Relaxed point defects in PbZn7Mg24O32 (Pm-3m)

Each is one defect in a periodic cell, named by the atoms that it adds and removes. Nearby atoms may have rearranged, and its site needn't be the most stable one. Unless it was free, the lattice is the bulk crystal's, which may come from another functional.

O in place of one Mg atom (Mg47O65Pb2Zn14, charge -2), loosely relaxed in r2SCAN:
128
Lattice="8.5446 8.5446 0 8.5446 0 -8.5446 0 8.5446 -8.5446" pbc="T T T"
O 10.944 10.756 -14.988
Mg 10.638 12.766 -14.954
O 14.9 14.914 -14.959
O 12.846 12.847 -14.945
Mg 14.931 12.831 -14.948
Mg 12.796 14.93 -14.947
O 9.112 9.36 -14.841
O 8.127 8.183 -14.673
Mg 10.59 10.681 -12.947
Zn 8.54 4.282 -12.815
O 8.548 6.335 -12.813
Mg 10.674 6.42 -12.829
O 10.74 8.534 -12.81
O 6.302 8.561 -12.792
Zn 12.83 8.564 -12.809
Zn 8.55 8.68 -12.808
O 12.847 10.695 -12.812
Mg 14.945 10.695 -12.806
O 10.688 12.817 -12.826
Zn 12.804 12.809 -12.832
O 14.929 12.814 -12.827
Mg 10.675 14.933 -12.815
O 12.796 14.938 -12.816
Mg 14.948 14.967 -12.838
O 8.518 10.732 -12.62
O 8.54 8.5 -10.863
O 8.545 4.293 -10.774
Mg 8.542 6.342 -10.752
Mg 10.735 8.557 -10.751
O 6.398 6.41 -10.687
O 10.688 6.414 -10.686
O 4.263 8.545 -10.724
O 12.816 8.544 -10.733
Mg 6.344 8.555 -10.749
Mg 14.909 8.557 -10.718
O 6.4 10.685 -10.651
O 10.68 10.681 -10.66
Mg 12.807 10.701 -10.708
O 14.932 10.685 -10.706
Mg 8.542 10.769 -10.674
O 8.543 12.845 -10.71
Mg 10.679 12.813 -10.714
O 12.809 12.827 -10.706
Mg 14.956 12.814 -10.693
Mg 12.814 14.945 -10.699
O 10.68 14.958 -10.679
O 8.544 2.359 -8.805
O 10.733 4.288 -8.561
O 8.541 6.202 -8.584
Mg 10.732 6.345 -8.552
Mg 2.175 6.381 -8.552
O 4.273 6.369 -8.551
O 12.81 6.371 -8.559
O 6.22 8.541 -8.557
Pb 8.542 8.53 -8.556
O 10.869 8.549 -8.557
O 14.731 8.55 -8.565
O 2.352 8.551 -8.577
Zn 4.285 8.567 -8.577
Zn 12.803 8.561 -8.567
O 4.305 10.735 -8.576
Mg 6.356 10.746 -8.56
Mg 10.734 10.745 -8.559
O 12.792 10.736 -8.57
O 6.37 12.825 -8.551
Zn 8.542 12.831 -8.572
Zn 12.818 12.819 -8.551
Pb 8.546 0.142 -8.454
Mg 6.381 2.204 -8.513
Mg 10.71 2.217 -8.499
O 6.357 4.276 -8.549
Zn 12.816 4.276 -8.546
Mg 6.358 6.34 -8.55
Mg 14.906 6.379 -8.538
O 8.546 10.882 -8.541
O 10.721 12.829 -8.545
O 8.541 14.766 -8.547
Zn 8.548 4.229 -8.428
O 6.218 2.128 -6.428
Mg 6.468 4.189 -6.404
Mg 2.147 4.285 -6.408
O 4.244 4.297 -6.402
O 8.546 4.413 -6.375
O 2.13 6.441 -6.423
Mg 4.299 6.386 -6.406
O 6.414 6.426 -6.418
O 10.672 6.429 -6.416
O 4.343 8.528 -6.369
Mg 6.376 8.539 -6.352
O 12.756 8.528 -6.371
Mg 2.354 8.604 -6.38
Mg 14.765 8.611 -6.367
Mg 4.344 10.731 -6.404
O 6.43 10.683 -6.418
Mg 8.547 10.738 -6.359
O 10.667 10.683 -6.421
Mg 12.774 10.717 -6.404
O 8.544 12.799 -6.373
Mg 8.54 14.816 -6.375
Mg 8.542 6.387 -6.335
Mg 10.722 8.542 -6.348
O 8.547 8.555 -6.199
Zn 8.539 4.19 -4.353
Zn 4.25 0.015 -4.263
Mg 6.457 2.144 -4.345
Mg 2.148 2.156 -4.27
O 4.246 2.164 -4.268
O 2.159 4.282 -4.293
Zn 4.278 4.272 -4.285
O 6.388 4.276 -4.281
O 4.28 6.4 -4.282
Mg 6.413 6.391 -4.276
O 8.544 6.38 -4.254
O 6.379 8.547 -4.268
O 10.711 8.549 -4.265
O 8.546 10.722 -4.288
Zn 8.544 8.535 -4.242
O 8.549 8.549 -2.296
Mg 2.178 0.016 -2.172
O 2.158 2.147 -2.168
Mg 4.275 2.162 -2.155
O 4.278 4.289 -2.164
Mg 6.407 4.275 -2.16
Mg 4.274 6.403 -2.153
Mg 8.544 6.373 -2.171
Mg 8.547 10.756 -2.228
Mg 2.133 4.273 -2.147
O 6.406 6.417 -2.138

O in place of one Mg atom (Mg47O65Pb2Zn14, charge -4), loosely relaxed in r2SCAN:
128
Lattice="8.5446 8.5446 0 8.5446 0 -8.5446 0 8.5446 -8.5446" pbc="T T T"
Mg 14.952 14.957 -17.07
Pb 8.567 8.779 -16.866
O 10.889 10.673 -14.958
O 14.948 14.916 -14.955
Mg 10.648 12.732 -14.948
O 12.851 12.829 -14.93
Mg 14.94 12.825 -14.949
Mg 12.843 14.954 -14.946
O 8.887 8.106 -14.683
Zn 8.541 8.734 -12.956
Mg 10.644 10.683 -12.901
Zn 8.551 12.745 -12.885
Mg 14.982 14.962 -12.858
O 8.529 6.285 -12.802
O 6.376 8.571 -12.842
O 10.8 8.562 -12.793
O 12.852 10.699 -12.802
Mg 14.94 10.682 -12.807
O 10.717 12.817 -12.815
Zn 12.827 12.81 -12.821
O 14.92 12.797 -12.834
Mg 10.69 14.937 -12.813
O 12.827 14.94 -12.815
O 8.557 10.738 -12.658
O 8.547 8.519 -10.935
O 8.529 4.287 -10.813
Mg 8.548 6.312 -10.774
Mg 6.376 8.542 -10.784
Mg 10.746 8.545 -10.77
Mg 6.44 4.231 -10.672
O 6.416 6.406 -10.68
O 10.681 6.413 -10.674
O 4.305 8.517 -10.739
O 12.822 8.543 -10.722
Mg 14.951 8.56 -10.676
O 6.412 10.677 -10.668
Mg 8.552 10.749 -10.705
O 10.687 10.675 -10.659
Mg 12.84 10.686 -10.68
O 14.949 10.676 -10.71
O 8.556 12.832 -10.719
Mg 10.689 12.819 -10.696
O 12.827 12.817 -10.692
Mg 12.83 14.94 -10.692
Mg 8.551 14.962 -10.671
O 10.695 14.954 -10.679
O 8.909 2.413 -8.995
O 8.545 6.148 -8.57
O 4.303 6.349 -8.569
Zn 4.319 8.53 -8.557
Pb 8.559 8.477 -8.607
O 14.726 8.474 -8.609
O 4.332 10.726 -8.569
Mg 6.365 10.733 -8.563
Mg 10.72 10.733 -8.576
O 12.77 10.726 -8.553
O 8.536 10.844 -8.554
Zn 8.549 12.812 -8.578
O 10.713 12.803 -8.566
O 6.374 4.245 -8.518
Zn 4.268 4.267 -8.506
O 10.805 4.296 -8.524
Mg 6.376 6.301 -8.543
Mg 10.746 6.315 -8.542
Mg 2.154 6.402 -8.528
O 12.822 6.365 -8.545
O 2.421 8.543 -8.548
O 6.249 8.539 -8.545
O 10.876 8.547 -8.543
Zn 12.82 8.544 -8.539
Mg 2.249 10.735 -8.518
Zn 4.297 12.828 -8.542
O 6.373 12.81 -8.548
O 8.541 14.726 -8.544
Mg 6.339 2.196 -8.284
Zn 8.536 4.122 -8.341
O 7.677 1.558 -7.016
Mg 2.123 4.304 -6.406
O 4.154 4.355 -6.399
O 2.223 6.332 -6.431
Mg 4.27 6.387 -6.396
O 6.411 6.417 -6.409
O 10.687 6.429 -6.413
O 4.329 8.518 -6.361
Mg 6.363 8.523 -6.353
Mg 10.722 8.512 -6.354
O 12.772 8.535 -6.362
Mg 2.241 8.567 -6.353
Mg 4.316 10.69 -6.396
O 6.422 10.664 -6.423
Mg 8.531 10.716 -6.372
O 10.609 10.663 -6.425
Mg 12.596 10.728 -6.361
O 8.539 12.772 -6.38
Mg 8.546 14.82 -6.385
Mg 6.356 0.28 -6.349
Mg 6.434 4.224 -6.336
O 8.558 4.43 -6.345
Mg 8.551 6.382 -6.337
O 8.533 8.533 -6.243
O 5.838 2.391 -6.144
Zn 4.271 0.038 -4.278
Mg 6.432 2.205 -4.31
Zn 4.264 4.248 -4.294
O 2.144 4.265 -4.28
Mg 2.108 6.418 -4.311
O 4.282 6.391 -4.255
O 8.556 6.369 -4.255
Zn 4.295 8.545 -4.26
O 6.372 8.539 -4.276
Zn 8.549 8.51 -4.277
O 10.713 8.522 -4.286
O 8.538 10.705 -4.318
Zn 8.54 12.812 -4.28
Mg 2.124 2.138 -4.241
O 4.155 2.144 -4.187
O 6.396 4.327 -4.215
Mg 6.411 6.399 -4.246
O 8.544 8.545 -2.365
Mg 8.55 10.705 -2.274
O 2.228 2.111 -2.218
Mg 4.271 2.147 -2.157
O 4.284 4.288 -2.152
Mg 2.156 0.017 -2.144
Mg 2.105 4.228 -2.122
Mg 6.411 4.298 -2.143
Mg 4.277 6.397 -2.145
O 6.415 6.412 -2.131

O in place of one Mg atom (Mg47O65Pb2Zn14, charge -3, atomic moments summing to 0.9 μB), relaxed in r2SCAN:
128
Lattice="8.5446 8.5446 0 8.5446 0 -8.5446 0 8.5446 -8.5446" pbc="T T T"
O 10.86 10.663 -14.967
Mg 10.641 12.732 -14.95
O 14.949 14.948 -14.954
Mg 10.739 8.561 -14.889
O 12.852 12.826 -14.933
Mg 14.945 12.829 -14.948
Mg 12.833 14.944 -14.947
O 8.758 8.194 -14.691
Zn 8.557 8.684 -12.883
Mg 10.632 10.682 -12.904
Zn 8.546 12.739 -12.885
O 8.543 6.305 -12.8
Mg 6.433 6.41 -12.837
O 6.379 8.549 -12.809
O 10.769 8.552 -12.799
Mg 6.466 10.72 -12.757
O 12.848 10.695 -12.812
Mg 14.944 10.684 -12.815
O 10.71 12.811 -12.821
Zn 12.821 12.81 -12.829
O 14.928 12.804 -12.835
Mg 10.693 14.934 -12.816
O 12.826 14.939 -12.816
O 8.559 10.723 -12.649
O 8.554 8.509 -10.894
O 8.539 4.29 -10.806
Mg 8.557 6.322 -10.759
Mg 10.746 8.542 -10.759
Mg 6.435 4.266 -10.7
O 6.413 6.403 -10.678
O 10.69 6.41 -10.675
O 4.294 8.521 -10.723
Mg 6.367 8.53 -10.747
O 12.813 8.543 -10.745
Mg 2.171 8.553 -10.702
O 10.693 10.675 -10.656
Mg 12.812 10.683 -10.712
O 14.946 10.68 -10.7
Mg 8.568 10.756 -10.685
O 8.564 12.836 -10.703
Mg 10.691 12.82 -10.699
O 12.825 12.814 -10.698
Mg 8.557 14.943 -10.69
O 10.699 14.949 -10.683
Mg 12.823 14.94 -10.693
O 6.418 10.674 -10.648
O 8.852 2.408 -8.952
O 14.737 8.414 -8.693
O 8.549 6.17 -8.575
O 4.29 6.356 -8.561
O 2.355 8.527 -8.56
Pb 8.56 8.501 -8.572
O 4.32 10.717 -8.564
Mg 6.366 10.736 -8.552
Mg 10.736 10.735 -8.565
O 12.801 10.719 -8.555
Mg 14.866 10.745 -8.589
Zn 8.56 12.843 -8.568
O 10.72 12.811 -8.556
O 8.558 14.791 -8.553
Zn 4.272 4.275 -8.514
O 6.373 4.251 -8.543
O 10.789 4.294 -8.529
Mg 6.369 6.316 -8.542
Mg 10.748 6.322 -8.541
Mg 2.163 6.393 -8.536
O 12.819 6.354 -8.545
Zn 4.285 8.532 -8.544
O 6.235 8.531 -8.544
O 10.886 8.549 -8.544
Zn 12.834 8.525 -8.55
Mg 2.232 10.745 -8.526
O 8.55 10.865 -8.544
Zn 4.292 12.823 -8.539
O 6.385 12.82 -8.542
Mg 6.398 14.936 -8.549
Zn 8.544 4.169 -8.377
Pb 8.52 0.248 -8.328
O 7.385 1.617 -7.1
Mg 6.47 4.222 -6.359
Mg 2.143 4.296 -6.401
O 4.188 4.33 -6.402
O 8.561 4.424 -6.356
O 2.193 6.357 -6.42
Mg 4.271 6.385 -6.394
O 6.415 6.415 -6.411
O 10.693 6.433 -6.413
O 4.31 8.516 -6.367
Mg 6.361 8.525 -6.351
Mg 10.74 8.521 -6.351
O 12.809 8.541 -6.37
Mg 4.303 10.686 -6.398
O 6.424 10.666 -6.421
Mg 8.543 10.722 -6.368
O 10.645 10.665 -6.423
Mg 12.672 10.704 -6.381
O 8.547 12.792 -6.383
Mg 8.566 14.849 -6.367
Mg 6.385 0.111 -6.328
Mg 8.558 6.387 -6.329
O 8.545 8.539 -6.218
O 5.931 2.391 -6.028
Zn 4.28 0.035 -4.271
Mg 2.145 2.142 -4.251
Zn 4.292 4.242 -4.291
Zn 0.011 4.275 -4.281
O 2.157 4.266 -4.282
Mg 2.13 6.403 -4.29
O 4.281 6.389 -4.264
Mg 6.415 6.389 -4.255
O 8.563 6.378 -4.251
Zn 4.281 8.54 -4.273
O 6.38 8.541 -4.274
O 10.722 8.527 -4.28
O 8.546 10.705 -4.308
O 4.176 2.143 -4.187
O 6.412 4.33 -4.199
Zn 8.56 8.515 -4.25
O 8.558 8.537 -2.306
Mg 8.584 10.727 -2.272
O 2.211 2.119 -2.205
Mg 6.391 8.524 -2.175
Mg 4.268 2.147 -2.146
Mg 2.127 4.245 -2.131
O 4.286 4.281 -2.146
Mg 6.416 4.299 -2.138
Mg 4.281 6.392 -2.149
O 6.417 6.396 -2.149

O in place of one Zn atom (Mg48O65Pb2Zn13, charge -2), loosely relaxed in r2SCAN:
128
Lattice="8.5446 8.5446 0 8.5446 0 -8.5446 0 8.5446 -8.5446" pbc="T T T"
O 10.681 10.679 -14.955
Mg 10.695 12.804 -14.953
O 14.945 14.966 -14.967
Mg 8.555 10.726 -14.908
O 12.801 12.847 -14.927
Mg 14.922 12.838 -14.925
O 8.554 8.547 -14.767
O 6.38 8.549 -12.888
O 8.539 6.361 -12.833
Zn 8.561 8.54 -12.836
O 10.687 8.543 -12.802
Zn 12.78 8.547 -12.775
O 8.533 10.73 -12.826
Mg 10.694 10.682 -12.83
O 12.801 10.708 -12.789
Mg 14.922 10.711 -12.799
O 10.675 12.815 -12.82
Zn 12.8 12.815 -12.821
O 14.934 12.818 -12.818
Zn 17.08 12.818 -12.818
Mg 10.692 14.948 -12.807
O 12.799 14.922 -12.848
Mg 14.921 14.923 -12.839
O 4.252 8.563 -10.893
Mg 6.3 8.552 -10.893
O 8.533 8.55 -10.898
O 6.404 6.314 -10.776
O 8.54 4.258 -10.73
Mg 8.503 6.346 -10.745
O 10.653 6.412 -10.678
Mg 2.257 8.545 -10.678
Mg 10.682 8.544 -10.73
O 12.783 8.542 -10.719
Mg 14.891 8.542 -10.71
O 6.407 10.69 -10.693
Mg 8.532 10.736 -10.74
O 10.658 10.678 -10.677
Mg 12.79 10.689 -10.692
O 14.947 10.666 -10.67
O 8.533 12.822 -10.733
Mg 10.692 12.828 -10.687
O 12.8 12.787 -10.714
Mg 14.922 12.796 -10.713
Mg 8.555 14.906 -10.728
O 10.682 14.952 -10.682
Mg 4.299 6.478 -10.613
Mg 4.266 10.635 -10.638
O 6.143 8.034 -9.056
Zn 8.562 4.256 -8.551
O 4.252 10.894 -8.567
Mg 6.302 10.897 -8.564
O 8.533 10.899 -8.551
O 6.379 12.887 -8.553
O 8.557 2.326 -8.543
O 6.381 4.201 -8.542
O 10.686 4.289 -8.548
Zn 12.779 4.315 -8.544
O 4.253 6.197 -8.53
Mg 6.303 6.197 -8.537
O 8.533 6.193 -8.54
Mg 2.256 6.412 -8.545
Mg 10.684 6.36 -8.547
O 12.785 6.371 -8.549
Mg 14.893 6.381 -8.546
Pb 0.037 8.542 -8.545
O 2.27 8.545 -8.546
Pb 8.429 8.543 -8.548
O 10.819 8.549 -8.546
Zn 12.758 8.544 -8.545
O 14.683 8.54 -8.546
Mg 2.256 10.677 -8.548
Mg 10.681 10.728 -8.543
O 12.782 10.719 -8.543
Mg 14.889 10.707 -8.547
Zn 8.562 12.837 -8.542
O 10.684 12.8 -8.546
Zn 12.779 12.776 -8.55
O 8.556 14.768 -8.55
O 6.157 9.067 -8.024
Mg 4.268 6.453 -6.458
Mg 4.305 10.605 -6.488
O 6.401 2.126 -6.422
O 4.265 4.25 -6.373
Mg 2.139 4.28 -6.405
Mg 6.384 4.255 -6.389
O 8.534 4.264 -6.36
Mg 0.009 6.364 -6.366
O 2.13 6.404 -6.406
O 6.408 6.398 -6.399
Mg 8.531 6.351 -6.354
O 10.657 6.414 -6.414
Mg 12.79 6.399 -6.401
Mg 2.256 8.541 -6.414
Mg 10.682 8.546 -6.362
O 12.783 8.548 -6.37
Mg 14.891 8.544 -6.383
O 10.653 10.678 -6.411
Mg 12.791 10.692 -6.398
O 8.541 12.832 -6.361
Mg 8.5 10.744 -6.347
O 6.404 10.779 -6.313
O 4.254 8.525 -6.197
Mg 6.305 8.527 -6.196
O 8.533 8.539 -6.194
Mg 2.139 2.141 -4.264
O 4.265 2.173 -4.296
Mg 6.384 2.157 -4.293
O 2.128 4.272 -4.274
Zn 4.249 4.272 -4.274
O 6.393 4.271 -4.274
Zn 8.547 4.272 -4.274
Mg 2.138 6.403 -4.282
O 4.263 6.372 -4.252
Mg 6.383 6.385 -4.254
O 8.533 6.358 -4.267
Zn 8.562 8.549 -4.255
O 10.684 8.545 -4.291
Zn 12.779 8.541 -4.314
O 8.541 10.729 -4.26
O 6.379 8.538 -4.205
O 8.557 8.54 -2.323
Mg 0.01 2.181 -2.184
O 4.264 4.295 -2.175
Mg 6.383 4.291 -2.161
O 2.129 2.139 -2.141
Mg 2.139 4.264 -2.143
Mg 4.247 6.397 -2.149
O 6.401 6.417 -2.129

O in place of one Zn atom (Mg48O65Pb2Zn13, charge -4), loosely relaxed in r2SCAN:
128
Lattice="8.5446 8.5446 0 8.5446 0 -8.5446 0 8.5446 -8.5446" pbc="T T T"
Pb 8.53 8.567 -16.998
O 10.679 10.708 -14.953
O 12.835 12.854 -14.964
O 14.96 14.997 -14.957
Mg 8.543 6.368 -14.866
Mg 6.352 8.574 -14.858
Mg 10.717 8.578 -14.851
Mg 12.815 10.729 -14.943
Mg 14.95 12.863 -14.93
Mg 12.828 14.976 -14.919
O 8.554 8.53 -14.641
O 8.65 6.171 -12.897
O 6.15 8.689 -12.896
O 8.51 10.738 -12.854
O 12.875 10.702 -12.861
O 10.819 12.898 -12.856
O 10.8 8.524 -12.83
O 14.934 12.798 -12.83
Zn 12.842 12.887 -12.812
O 12.787 15.001 -12.827
Mg 10.676 10.823 -12.734
Mg 6.556 6.597 -12.611
Zn 8.665 8.735 -12.57
O 7.748 7.767 -11.225
Mg 8.493 11.037 -10.88
Mg 8.594 6.174 -10.751
Mg 10.944 8.514 -10.753
Mg 6.154 8.635 -10.768
Mg 10.691 12.924 -10.766
O 8.56 4.202 -10.742
O 10.714 6.403 -10.698
O 12.902 8.548 -10.739
O 4.177 8.593 -10.716
O 9.335 9.399 -10.689
O 6.377 10.743 -10.695
O 14.968 10.686 -10.691
Mg 12.885 10.776 -10.723
O 10.985 11.022 -10.729
Mg 14.908 12.802 -10.692
O 12.844 12.864 -10.689
Mg 12.767 14.934 -10.7
O 10.657 15.007 -10.681
O 6.156 6.19 -10.577
O 8.528 12.94 -10.615
Pb 8.491 8.544 -8.918
Mg 10.691 10.756 -8.721
O 8.561 2.329 -8.59
O 10.747 4.284 -8.567
O 8.578 6.182 -8.609
Mg 6.329 6.344 -8.594
O 12.827 6.394 -8.566
O 6.138 8.608 -8.569
O 14.757 8.561 -8.564
O 4.254 10.762 -8.554
Mg 6.361 10.775 -8.552
Zn 8.548 12.842 -8.565
Zn 12.803 12.831 -8.578
O 6.346 12.858 -8.55
Mg 6.356 2.208 -8.53
Mg 10.725 2.223 -8.535
O 6.352 4.248 -8.519
Zn 8.532 4.265 -8.505
Zn 12.817 4.306 -8.534
Mg 2.163 6.373 -8.528
O 4.218 6.399 -8.512
Mg 10.725 6.37 -8.544
Mg 14.907 6.377 -8.54
O 10.872 8.529 -8.549
O 2.297 8.589 -8.537
Zn 4.227 8.56 -8.535
Zn 12.814 8.577 -8.529
O 12.835 10.727 -8.548
O 8.506 10.892 -8.488
O 10.719 12.866 -8.53
O 8.538 14.804 -8.494
O 8.547 4.306 -6.478
O 6.408 6.433 -6.453
Mg 10.665 8.573 -6.451
O 6.412 2.157 -6.441
O 4.26 4.291 -6.434
Mg 6.455 4.291 -6.372
O 2.146 6.429 -6.422
Mg 4.273 6.413 -6.417
Mg 8.543 6.362 -6.379
O 10.675 6.437 -6.441
O 4.275 8.57 -6.389
Mg 6.406 8.564 -6.441
O 12.778 8.569 -6.429
O 6.398 10.705 -6.432
Mg 8.548 10.702 -6.445
O 10.677 10.7 -6.439
Mg 12.793 10.714 -6.434
O 8.539 12.802 -6.408
Mg 10.682 12.814 -6.437
Mg 8.552 2.291 -6.266
Mg 10.633 4.308 -6.343
O 8.542 8.594 -6.312
O 4.218 2.19 -4.293
Mg 6.41 2.212 -4.312
O 2.192 4.256 -4.289
Zn 4.271 4.287 -4.313
O 6.278 4.303 -4.293
Mg 2.144 6.394 -4.303
O 4.284 6.424 -4.293
Mg 6.466 6.366 -4.319
Mg 10.623 6.388 -4.324
O 8.54 6.516 -4.312
Zn 8.538 8.543 -4.329
Zn 4.315 8.576 -4.318
O 6.385 8.57 -4.309
O 10.695 8.584 -4.306
Zn 12.733 8.565 -4.326
Mg 6.406 10.698 -4.322
O 8.547 10.715 -4.302
Mg 10.685 10.703 -4.317
Zn 8.531 12.761 -4.323
Mg 8.539 6.365 -2.281
O 8.542 8.59 -2.302
Mg 4.244 2.199 -2.166
Mg 2.167 4.264 -2.157
Mg 6.418 4.33 -2.211
Mg 4.31 6.392 -2.171
O 6.418 6.442 -2.152
Mg 6.389 8.557 -2.213
Mg 10.691 8.572 -2.208
Mg 8.547 10.723 -2.196
O 2.129 2.153 -2.149
O 4.267 4.301 -2.147

O in place of one Zn atom (Mg48O65Pb2Zn13, charge -3, atomic moments summing to 0.9 μB), loosely relaxed in r2SCAN:
128
Lattice="8.5446 8.5446 0 8.5446 0 -8.5446 0 8.5446 -8.5446" pbc="T T T"
Pb 8.536 8.572 -17.031
O 10.671 10.698 -14.96
O 12.819 12.841 -14.969
Mg 14.94 12.843 -14.953
O 14.943 14.977 -14.953
Mg 8.54 6.375 -14.875
Mg 6.357 8.568 -14.871
Mg 10.72 8.572 -14.866
Mg 12.807 10.721 -14.945
O 8.542 8.517 -14.684
O 8.576 6.265 -12.858
O 6.236 8.604 -12.864
O 8.495 10.699 -12.865
Mg 6.419 6.459 -12.763
O 10.787 8.525 -12.835
O 12.855 10.698 -12.849
Mg 10.642 10.782 -12.756
Zn 12.812 12.849 -12.827
O 14.919 12.812 -12.844
O 10.805 12.87 -12.843
O 12.791 14.983 -12.844
Zn 8.582 8.665 -12.673
O 7.928 7.952 -10.976
Mg 8.46 11.045 -10.89
O 8.551 4.224 -10.754
Mg 6.175 8.597 -10.761
O 9.334 9.396 -10.757
Mg 10.673 12.906 -10.758
Mg 8.556 6.198 -10.747
O 6.235 6.266 -10.679
O 10.704 6.406 -10.697
Mg 10.952 8.488 -10.746
O 4.199 8.582 -10.729
O 12.9 8.553 -10.737
O 6.38 10.73 -10.697
O 14.961 10.696 -10.698
Mg 12.868 10.76 -10.714
O 10.915 10.949 -10.691
Mg 14.911 12.812 -10.703
O 12.836 12.86 -10.693
Mg 12.776 14.938 -10.713
O 10.664 15.001 -10.688
O 8.528 12.938 -10.616
Pb 8.537 8.581 -8.781
O 8.549 2.337 -8.594
O 10.736 4.286 -8.569
O 8.551 6.203 -8.602
Mg 6.347 6.36 -8.601
O 12.824 6.391 -8.564
O 10.905 8.542 -8.552
O 6.168 8.581 -8.566
O 14.765 8.557 -8.552
O 4.258 10.75 -8.559
Mg 6.361 10.774 -8.56
Mg 10.72 10.78 -8.64
Zn 12.812 12.842 -8.567
O 6.343 12.855 -8.552
Zn 8.548 12.861 -8.568
Mg 6.361 2.216 -8.54
Mg 10.722 2.219 -8.543
O 6.354 4.272 -8.549
Zn 8.534 4.273 -8.507
Zn 12.811 4.3 -8.54
Mg 2.174 6.38 -8.539
O 4.245 6.402 -8.54
Mg 10.724 6.366 -8.549
Mg 14.908 6.378 -8.545
O 2.313 8.577 -8.545
Zn 4.244 8.565 -8.534
Zn 12.833 8.576 -8.525
O 12.838 10.739 -8.545
O 8.519 10.925 -8.491
O 10.73 12.871 -8.531
O 8.533 14.809 -8.49
O 8.542 4.302 -6.486
Mg 4.264 2.174 -6.426
O 6.406 2.154 -6.439
Mg 2.142 4.287 -6.429
O 4.264 4.296 -6.43
Mg 6.456 4.299 -6.365
Mg 8.541 6.343 -6.353
O 2.144 6.43 -6.419
Mg 4.283 6.415 -6.415
O 6.411 6.435 -6.449
O 10.673 6.433 -6.443
Mg 12.808 6.418 -6.398
O 4.276 8.568 -6.393
Mg 6.395 8.561 -6.415
Mg 10.689 8.568 -6.421
O 12.797 8.568 -6.407
O 6.397 10.703 -6.435
Mg 8.546 10.728 -6.422
O 10.684 10.706 -6.441
O 8.54 12.826 -6.384
Mg 8.542 2.289 -6.283
Mg 10.623 4.295 -6.34
O 8.543 8.6 -6.287
O 4.239 2.173 -4.294
Mg 6.414 2.213 -4.312
O 2.175 4.276 -4.288
Zn 4.271 4.295 -4.307
O 6.273 4.3 -4.288
Mg 2.138 6.41 -4.297
O 4.279 6.428 -4.289
Mg 6.466 6.366 -4.313
Mg 10.62 6.376 -4.317
O 8.541 6.519 -4.306
Zn 8.543 8.546 -4.317
Zn 4.31 8.57 -4.317
O 6.379 8.573 -4.305
O 10.708 8.583 -4.307
Zn 12.766 8.564 -4.32
Mg 6.402 10.7 -4.317
O 8.546 10.732 -4.303
Mg 10.687 10.705 -4.312
Zn 8.534 12.799 -4.316
Mg 8.539 6.363 -2.283
O 8.543 8.595 -2.314
O 2.131 2.155 -2.154
Mg 4.249 2.196 -2.167
Mg 2.162 4.269 -2.157
Mg 6.412 4.334 -2.211
Mg 4.313 6.39 -2.168
O 6.416 6.443 -2.15
Mg 6.388 8.56 -2.215
Mg 10.703 8.569 -2.215
Mg 8.545 10.734 -2.204
O 4.263 4.298 -2.149
